Relaxed point defects in Ge2SiSe6 (C2/c)

Each is one defect in a periodic cell, named by the atoms that it adds and removes. Nearby atoms may have rearranged, and its site needn't be the most stable one. Unless it was free, the lattice is the bulk crystal's, which may come from another functional.

Fe in place of one Si atom (FeGe12Se36Si5, charge -2, atomic moments summing to 3.6 μB), loosely relaxed in r2SCAN+rVV10:
54
Lattice="10.4132 0 5.5349 -9.1748 -6.6502 5.5191 9.1748 -6.6502 -5.5191" pbc="T T T"
Se 6.311 -7.64 -3.779
Ge 4.72 -7.805 -2.068
Se 9.394 -5.703 -1.825
Se 5.027 -5.701 -0.998
Ge 9.645 -7.797 -0.767
Se 5.257 -9.629 -0.615
Se 11.994 -8.099 -0.504
Se 1.074 -5.438 0.374
Se 14.084 -5.415 0.393
Se 7.708 -3.752 0.53
Se 1.184 -10.336 0.592
Ge 3.424 -5.562 0.715
Ge 16.439 -5.43 0.828
Se 8.08 -7.684 0.991
Se 1.602 -1.042 1.034
Si 12.404 -9.31 1.405
Fe -0.668 -9.142 1.41
Si 5.892 -2.674 1.36
Se 3.688 -7.629 1.826
Ge 1.828 -12.11 1.929
Ge 8.314 -5.535 2.015
Se 4.004 -3.699 2.104
Se -2.573 -10.28 2.151
Se 10.676 -5.263 2.222
Se 4.189 -11.99 2.314
Se 10.609 -10.385 2.27
Se -2.392 -5.473 2.427
Se 12.774 -7.904 3.186
Se 6.263 -1.401 3.238
Se -0.215 -2.971 3.335
Se 6.404 -9.588 3.401
Se -0.255 -7.858 3.375
Se 12.973 -2.999 3.365
Ge 2.038 -7.709 3.541
Ge 8.611 -1.135 3.532
Se 6.646 -5.629 3.662
Si 4.544 -10.654 4.143
Si 11.095 -4.037 4.118
Si -2.026 -4.029 4.187
Se 8.909 -12.363 4.618
Se 2.43 -5.598 4.634
Ge -6.019 -7.839 4.807
Ge 7.045 -7.718 4.78
Se 2.71 -9.573 4.924
Se 9.264 -2.978 4.94
Se 9.336 -7.784 5.009
Se -3.656 -7.951 5.072
Se -1.583 -5.207 6.104
Se 5.149 -3.668 6.221
Ge 0.779 -5.501 6.299
Se 5.357 -7.592 6.45
Se 1.008 -7.656 7.292
Ge 5.674 -5.551 7.601
Se 4.071 -5.719 9.321

Fe in place of one Si atom (FeGe12Se36Si5, atomic moments summing to 3.6 μB), loosely relaxed in r2SCAN+rVV10:
54
Lattice="10.4132 0 5.5349 -9.1748 -6.6502 5.5191 9.1748 -6.6502 -5.5191" pbc="T T T"
Se 6.377 -7.561 -3.713
Ge 4.733 -7.776 -2.032
Se 9.385 -5.648 -1.785
Se 5.008 -5.67 -0.949
Ge 9.64 -7.781 -0.755
Se 5.321 -9.617 -0.623
Se 11.994 -7.999 -0.48
Se 1.016 -5.4 0.421
Se 14.076 -5.408 0.438
Se 7.716 -3.694 0.597
Se 1.395 -10.241 0.681
Ge 3.372 -5.501 0.742
Ge 16.415 -5.457 0.78
Se 1.479 -0.931 0.933
Se 8.035 -7.629 0.966
Fe -0.649 -9.418 1.403
Si 12.418 -9.293 1.38
Si 5.874 -2.635 1.401
Se 3.706 -7.594 1.809
Ge 1.841 -12.145 2.02
Ge 8.34 -5.514 2.023
Se 10.583 -10.348 2.189
Se -2.676 -10.242 2.152
Se 3.986 -3.659 2.154
Se 4.18 -12.084 2.342
Se -2.342 -5.408 2.33
Se 10.684 -5.327 2.301
Se 12.798 -7.922 3.193
Se 6.319 -9.605 3.302
Se -0.243 -8.077 3.276
Se -0.159 -2.942 3.322
Se 6.27 -1.327 3.263
Se 12.937 -2.974 3.382
Ge 2.082 -7.782 3.526
Ge 8.624 -1.09 3.536
Se 6.781 -5.66 3.782
Si 4.52 -10.686 4.146
Si -1.982 -4.017 4.135
Si 11.066 -4.008 4.151
Se 2.363 -5.646 4.547
Se 8.88 -12.258 4.592
Ge -6.048 -7.786 4.779
Ge 6.997 -7.824 4.756
Se 2.699 -9.606 4.957
Se 9.32 -8.19 5.014
Se 9.236 -2.926 4.956
Se -3.699 -7.927 5.101
Se -1.581 -5.306 5.999
Se 5.137 -3.675 6.154
Ge 0.768 -5.5 6.27
Se 5.377 -7.617 6.465
Se 1.055 -7.608 7.337
Ge 5.716 -5.527 7.561
Se 4.094 -5.668 9.266

Fe in place of one Si atom (FeGe12Se36Si5, charge +2, atomic moments summing to 2.2 μB), loosely relaxed in r2SCAN+rVV10:
54
Lattice="10.4132 0 5.5349 -9.1748 -6.6502 5.5191 9.1748 -6.6502 -5.5191" pbc="T T T"
Se 6.382 -7.623 -3.721
Ge 4.762 -7.786 -2.003
Se 9.362 -5.684 -1.737
Se 5.05 -5.641 -0.975
Ge 9.632 -7.806 -0.675
Se 5.385 -9.636 -0.605
Se 11.99 -7.895 -0.374
Se 1.042 -5.319 0.523
Se 14.106 -5.321 0.507
Se 7.788 -3.652 0.627
Ge 16.459 -5.551 0.725
Ge 3.411 -5.483 0.726
Se 1.304 -10.292 0.754
Se 1.45 -0.991 0.947
Se 7.963 -7.628 0.984
Fe -0.652 -9.295 1.331
Si 12.397 -9.278 1.431
Si 5.888 -2.628 1.365
Se 3.708 -7.65 1.732
Ge 8.292 -5.518 2.039
Ge 1.814 -12.251 2.092
Se -2.587 -10.272 2.062
Se 10.508 -10.307 2.165
Se -2.35 -5.31 2.222
Se 4.037 -3.674 2.171
Se 4.163 -12.003 2.292
Se 10.631 -5.506 2.451
Se -0.159 -7.856 3.029
Se 6.274 -1.25 3.179
Se 6.371 -9.617 3.339
Se 12.813 -7.995 3.298
Se -0.054 -2.994 3.394
Se 12.873 -2.991 3.372
Ge 2.191 -7.762 3.53
Ge 8.635 -1.111 3.474
Se 6.628 -5.633 3.726
Si -1.939 -4.04 4.108
Si 4.532 -10.678 4.151
Si 11.023 -4.03 4.191
Se 8.908 -12.296 4.554
Se 2.475 -5.648 4.573
Ge 6.891 -7.765 4.74
Ge -6.079 -7.809 4.774
Se 2.669 -9.625 4.934
Se 9.132 -2.977 4.895
Se -3.72 -7.996 5.019
Se 9.241 -7.866 5.157
Se -1.532 -5.497 5.859
Se 5.058 -3.71 6.139
Ge 0.807 -5.51 6.264
Se 5.383 -7.676 6.544
Se 1.12 -7.611 7.326
Ge 5.693 -5.524 7.579
Se 4.068 -5.667 9.29

Fe in place of one Si atom (FeGe12Se36Si5, charge -4, atomic moments summing to 3.6 μB), loosely relaxed in r2SCAN+rVV10:
54
Lattice="10.4132 0 5.5349 -9.1748 -6.6502 5.5191 9.1748 -6.6502 -5.5191" pbc="T T T"
Ge 4.724 -7.78 -2.065
Se 9.534 -5.595 -1.58
Se 4.945 -5.58 -1.178
Ge 9.658 -7.778 -0.722
Se 5.321 -9.529 -0.546
Se 11.992 -8.21 -0.513
Se 14.001 -5.466 0.317
Se 1.121 -5.349 0.531
Ge 3.498 -5.522 0.685
Ge 16.356 -5.539 0.697
Se 7.977 -3.835 0.659
Se 1.279 -10.123 0.923
Se 1.151 -0.8 0.901
Se 8.116 -7.742 1.061
Si 6.132 -2.625 1.148
Si 12.397 -9.412 1.394
Fe -0.794 -9.134 1.594
Se 16.629 -7.731 1.661
Se 3.915 -7.455 1.89
Se 4.163 -3.543 1.899
Ge 1.756 -12.124 1.999
Se -2.644 -10.471 2.083
Se 4.157 -12.036 2.235
Se 10.57 -10.44 2.217
Ge 8.375 -5.628 2.154
Se -2.376 -5.272 2.338
Se 10.731 -5.428 2.409
Se 6.387 -1.296 3.024
Se 12.787 -8.061 3.213
Ge 1.79 -7.851 3.186
Se -0.257 -2.853 3.302
Se 6.412 -9.625 3.44
Ge 8.713 -1.117 3.444
Se 12.879 -2.874 3.46
Se 6.621 -5.662 3.713
Se -0.68 -8.122 3.755
Se -6.249 -5.671 3.906
Si 4.489 -10.687 4.073
Si -2.02 -3.964 4.186
Si 11.147 -4.042 4.191
Se 2.28 -5.622 4.406
Se 8.86 -12.319 4.528
Se -3.2 -8.125 4.734
Se 2.733 -9.515 4.81
Se 9.207 -3.013 4.844
Ge 6.966 -7.743 4.86
Ge -5.891 -7.839 5.173
Se 9.246 -7.74 5.194
Ge 0.77 -5.492 6.142
Se -1.606 -5.158 6.089
Se 5.076 -3.801 6.152
Se 5.319 -7.627 6.559
Se 1.107 -7.603 7.221
Ge 5.665 -5.563 7.696

Fe in place of one Si atom (FeGe12Se36Si5, charge -3, atomic moments summing to 4.3 μB), loosely relaxed in r2SCAN+rVV10:
54
Lattice="10.4132 0 5.5349 -9.1748 -6.6502 5.5191 9.1748 -6.6502 -5.5191" pbc="T T T"
Se 6.307 -7.629 -3.794
Ge 4.671 -7.753 -2.117
Se 9.375 -5.75 -1.802
Se 4.992 -5.639 -1.068
Se 5.129 -9.584 -0.675
Ge 9.64 -7.844 -0.741
Se 11.991 -8.111 -0.551
Se 1.071 -5.383 0.401
Se 14.14 -5.447 0.358
Se 7.658 -3.795 0.513
Se 1.185 -10.365 0.648
Ge 3.429 -5.576 0.684
Ge 16.501 -5.429 0.783
Se 8.099 -7.7 1.047
Se 1.613 -1.069 1.087
Si 12.369 -9.333 1.368
Si 5.872 -2.686 1.357
Fe -0.636 -9.094 1.475
Se 3.655 -7.7 1.672
Ge 1.842 -12.131 1.977
Ge 8.3 -5.533 2.038
Se 10.61 -10.445 2.141
Se -2.563 -10.307 2.149
Se 3.996 -3.727 2.094
Se 10.658 -5.193 2.229
Se 4.226 -11.969 2.265
Se -2.441 -5.487 2.518
Se 12.734 -7.88 3.112
Se 6.27 -1.477 3.26
Se 6.427 -9.549 3.436
Se -0.138 -7.703 3.404
Se 12.964 -2.97 3.378
Ge 2.173 -7.671 3.533
Se -0.23 -3.081 3.455
Ge 8.629 -1.112 3.471
Se 6.631 -5.616 3.692
Si 4.582 -10.673 4.122
Si 11.083 -3.995 4.142
Si -2.137 -4.041 4.302
Se 8.932 -12.324 4.554
Se 2.83 -5.751 4.701
Se 2.712 -9.637 4.843
Ge -6.023 -7.831 4.839
Ge 7.064 -7.697 4.836
Se 9.348 -7.75 5.041
Se 9.275 -2.915 4.963
Se -3.657 -7.942 5.086
Ge 0.696 -5.502 5.984
Se -1.832 -5.072 6.258
Se 5.18 -3.657 6.284
Se 5.411 -7.66 6.534
Se 0.959 -7.646 7.23
Ge 5.642 -5.574 7.634
Se 4.023 -5.726 9.341

Fe in place of one Si atom (FeGe12Se36Si5, charge -1, atomic moments summing to 4.4 μB), relaxed in r2SCAN+rVV10:
54
Lattice="10.4132 0 5.5349 -9.1748 -6.6502 5.5191 9.1748 -6.6502 -5.5191" pbc="T T T"
Se 6.332 -7.622 -3.741
Ge 4.716 -7.802 -2.038
Se 9.392 -5.688 -1.815
Se 5.027 -5.702 -0.963
Ge 9.643 -7.801 -0.761
Se 5.275 -9.634 -0.607
Se 11.993 -8.058 -0.496
Se 1.066 -5.408 0.41
Se 14.087 -5.423 0.41
Se 7.716 -3.727 0.55
Se 1.287 -10.328 0.631
Ge 3.416 -5.538 0.739
Ge 16.431 -5.478 0.794
Se 8.058 -7.663 0.974
Se 1.553 -1.006 0.986
Fe -0.667 -9.259 1.395
Si 12.404 -9.299 1.399
Si 5.892 -2.653 1.369
Se 3.701 -7.622 1.826
Ge 1.842 -12.15 1.977
Ge 8.314 -5.527 2.016
Se -2.65 -10.292 2.125
Se 4.003 -3.67 2.121
Se 10.596 -10.367 2.245
Se 4.191 -12.021 2.316
Se 10.67 -5.302 2.268
Se -2.382 -5.436 2.38
Se 12.776 -7.91 3.197
Se 6.271 -1.36 3.238
Se -0.233 -7.863 3.296
Se -0.193 -2.967 3.33
Se 6.402 -9.605 3.38
Se 12.957 -2.995 3.367
Ge 2.068 -7.739 3.543
Ge 8.62 -1.133 3.529
Se 6.653 -5.644 3.674
Si 4.549 -10.667 4.142
Si 11.086 -4.03 4.138
Si -2.014 -4.024 4.166
Se 8.906 -12.335 4.613
Se 2.419 -5.624 4.614
Ge -6.025 -7.821 4.784
Ge 7.01 -7.741 4.769
Se 2.705 -9.6 4.929
Se 9.248 -2.967 4.947
Se -3.669 -7.947 5.07
Se 9.304 -7.793 5.077
Se -1.577 -5.254 6.056
Se 5.137 -3.662 6.192
Ge 0.78 -5.502 6.295
Se 5.349 -7.595 6.451
Se 1.04 -7.64 7.317
Ge 5.683 -5.536 7.577
Se 4.075 -5.705 9.29

Fe in place of one Si atom (FeGe12Se36Si5, charge +1, atomic moments summing to 2.9 μB), loosely relaxed in r2SCAN+rVV10:
54
Lattice="10.4132 0 5.5349 -9.1748 -6.6502 5.5191 9.1748 -6.6502 -5.5191" pbc="T T T"
Se 6.368 -7.591 -3.709
Ge 4.743 -7.784 -2.005
Se 9.378 -5.666 -1.779
Se 5.039 -5.649 -0.972
Ge 9.622 -7.794 -0.722
Se 5.351 -9.628 -0.6
Se 11.977 -7.94 -0.439
Se 1.052 -5.372 0.464
Se 14.076 -5.388 0.479
Se 7.738 -3.679 0.611
Se 1.408 -10.228 0.724
Ge 3.412 -5.481 0.734
Ge 16.422 -5.507 0.756
Se 1.438 -0.957 0.937
Se 7.998 -7.63 0.981
Fe -0.655 -9.438 1.344
Si 12.395 -9.277 1.393
Si 5.872 -2.623 1.378
Se 3.754 -7.596 1.792
Ge 1.838 -12.199 2.041
Ge 8.33 -5.517 2.035
Se -2.691 -10.23 2.089
Se 10.543 -10.33 2.177
Se 4.004 -3.655 2.162
Se 4.18 -12.062 2.334
Se -2.358 -5.366 2.289
Se 10.675 -5.419 2.373
Se -0.194 -8.022 3.101
Se 12.8 -7.954 3.241
Se 6.29 -1.304 3.223
Se 6.35 -9.61 3.348
Se -0.123 -2.963 3.351
Se 12.915 -2.979 3.384
Ge 2.151 -7.767 3.511
Ge 8.641 -1.101 3.52
Se 6.732 -5.628 3.771
Si -1.966 -4.031 4.129
Si 4.532 -10.699 4.16
Si 11.053 -4.019 4.173
Se 2.388 -5.633 4.528
Se 8.891 -12.266 4.582
Ge -6.062 -7.806 4.803
Ge 6.933 -7.78 4.766
Se 2.687 -9.613 4.928
Se 9.203 -2.947 4.942
Se 9.278 -8.025 5.121
Se -3.703 -7.933 5.06
Se -1.561 -5.417 5.933
Se 5.081 -3.682 6.128
Ge 0.785 -5.506 6.261
Se 5.345 -7.634 6.498
Se 1.087 -7.607 7.333
Ge 5.696 -5.51 7.551
Se 4.099 -5.691 9.279
